Relaxed point defects in Ti5N2 (C2/c)

Each is one defect in a periodic cell, named by the atoms that it adds and removes. Nearby atoms may have rearranged, and its site needn't be the most stable one. Unless it was free, the lattice is the bulk crystal's, which may come from another functional.

Mn in place of one Ti atom (MnN24Ti59, net moment 2 μB), relaxed in r2SCAN:
84
Lattice="5.2289 -7.4802 5.5707 5.2289 7.4802 5.5707 -13.2579 0 -0.0312" pbc="T T T"
Ti -10.712 -0.321 0.717
N -8.88 -1.278 1.076
N -2.25 1.212 1.087
Ti -0.348 0.35 1.383
N -5.076 -1.269 1.671
N 1.55 1.213 1.685
Ti -3.241 -0.327 2.026
Ti -9.874 2.171 2.017
Ti 0.667 -2.192 2.672
Ti -5.952 0.31 2.655
Ti 0.657 2.767 2.694
Ti -2.085 -2.797 2.88
Ti -8.7 -0.289 2.872
Ti -2.058 2.173 2.884
Ti 1.843 -4.654 3.528
Ti -4.786 -2.156 3.514
Ti 1.851 0.323 3.528
Ti -4.768 2.823 3.515
N -9.577 -3.703 3.855
N -2.946 -1.21 3.868
N -9.572 1.288 3.855
N -2.923 3.761 3.883
Ti -1.052 -5.335 4.162
Ti -7.677 -2.846 4.153
Ti -1.061 -0.329 4.16
Ti -7.675 2.148 4.154
Ti -1.034 4.624 4.191
N -5.776 -3.703 4.443
N 0.846 -1.191 4.467
N -5.774 1.292 4.453
N 0.842 3.732 4.492
Ti -3.942 -4.656 4.805
Ti 2.688 -2.165 4.822
Ti -3.941 0.327 4.806
Ti 2.685 2.814 4.823
Ti -3.934 5.309 4.809
Ti -6.655 -5.278 5.433
Ti -6.649 -0.294 5.432
Ti -6.655 4.697 5.433
Ti -0.022 7.173 5.437
Ti -0.02 -2.775 5.453
Mn 0 2.187 5.459
Ti -2.777 -7.177 5.661
Ti 3.856 -4.685 5.681
Ti -2.766 -2.191 5.665
Ti 3.863 0.295 5.682
Ti -2.728 2.779 5.683
Ti 3.845 5.283 5.681
Ti 1.142 -5.311 6.303
Ti -5.483 -2.817 6.289
Ti 1.157 -0.313 6.307
Ti -5.474 2.176 6.29
Ti 1.118 4.653 6.307
N -3.647 -3.772 6.646
N -3.643 1.214 6.645
N 2.982 -1.282 6.665
N 2.966 3.697 6.653
Ti -1.746 -4.628 6.945
Ti -1.735 0.371 6.929
Ti 4.883 -2.143 6.964
Ti 4.88 2.853 6.957
Ti -1.751 5.376 6.96
N 0.159 -3.772 7.245
N 0.142 1.238 7.21
N 6.782 -1.283 7.261
N 6.78 3.71 7.259
Ti 2.001 -2.824 7.606
Ti -4.635 -0.325 7.583
Ti 1.994 2.154 7.598
Ti -4.641 4.664 7.585
Ti -0.718 -2.192 8.222
Ti 5.908 0.301 8.24
Ti -0.727 2.802 8.208
Ti -3.474 -2.794 8.444
Ti -3.467 2.193 8.446
Ti 3.153 -0.299 8.458
Ti 7.065 -2.171 9.098
Ti 0.443 0.322 9.083
N -4.355 -1.216 9.425
N 2.28 1.285 9.435
Ti -2.45 -0.358 9.715
N -0.544 -1.211 10.017
N 6.079 1.286 10.033
Ti 7.915 0.327 10.389

Mn in place of one N atom (MnN23Ti60), relaxed in r2SCAN:
84
Lattice="5.2289 -7.4802 5.5707 5.2289 7.4802 5.5707 -13.2579 0 -0.0312" pbc="T T T"
Ti -10.688 -0.409 0.697
N -8.851 -1.291 1.086
N -2.284 1.23 1.077
Ti -0.614 0.073 1.349
N -5.093 -1.268 1.675
Mn 1.337 1.223 1.651
Ti -3.277 -0.305 2.046
Ti -9.77 2.168 2.08
Ti 0.746 -2.118 2.641
Ti 0.594 3.032 2.621
Ti -5.965 0.317 2.651
Ti -2.053 -2.767 2.888
Ti -8.726 -0.321 2.9
Ti -2.067 2.153 2.92
Ti 1.845 -4.639 3.537
Ti -4.796 -2.14 3.523
Ti -4.781 2.811 3.509
Ti 1.904 0.324 3.726
N -9.573 -3.704 3.868
N -2.962 -1.204 3.878
N -9.527 1.299 3.921
N -2.934 3.752 3.876
Ti -7.676 -2.853 4.139
Ti -1.046 -5.338 4.168
Ti -1.067 -0.374 4.183
Ti -7.657 2.157 4.163
Ti -1.054 4.632 4.189
N -5.76 -3.691 4.429
N 0.847 -1.238 4.481
N -5.771 1.279 4.452
N 0.864 3.786 4.499
Ti -3.933 -4.643 4.779
Ti 2.712 -2.166 4.848
Ti -3.933 0.334 4.816
Ti 2.701 2.87 4.819
Ti -3.928 5.295 4.794
Ti -6.699 -5.363 5.083
Ti -0.031 -2.803 5.437
Ti -6.636 -0.314 5.412
Ti -0.019 2.196 5.448
Ti -6.648 4.645 5.411
Ti -0.031 7.19 5.44
Ti 3.83 5.266 5.631
Ti -2.759 -7.189 5.659
Ti 3.92 -4.715 5.702
Ti -2.779 -2.189 5.679
Ti 3.868 0.316 5.741
Ti -2.772 2.788 5.684
Ti 1.142 -5.307 6.299
Ti -5.535 -2.86 6.298
Ti 1.143 -0.346 6.331
Ti -5.487 2.158 6.297
Ti 1.144 4.676 6.329
N -3.665 -3.776 6.614
N 2.983 -1.288 6.685
N -3.642 1.208 6.661
N 2.986 3.712 6.672
Ti -1.743 -4.623 6.942
Ti 4.893 -2.062 6.981
Ti -1.741 0.371 6.958
Ti 4.893 2.881 6.979
Ti -1.743 5.355 6.953
N 0.164 -3.777 7.241
N 6.792 -1.252 7.246
N 0.168 1.215 7.238
N 6.785 3.715 7.261
Ti 2.017 -2.844 7.601
Ti -4.644 -0.337 7.568
Ti 2.013 2.158 7.593
Ti -4.615 4.623 7.571
Ti -0.722 -2.203 8.206
Ti 5.908 0.347 8.211
Ti -0.692 2.837 8.158
Ti -3.487 -2.801 8.428
Ti 3.157 -0.308 8.485
Ti -3.476 2.204 8.454
Ti 7.03 -2.12 9.096
Ti 0.465 0.323 9.072
N -4.374 -1.218 9.395
N 2.289 1.291 9.44
Ti -2.45 -0.421 9.774
N -0.542 -1.237 9.989
N 6.076 1.295 10.028
Ti 7.899 0.317 10.37
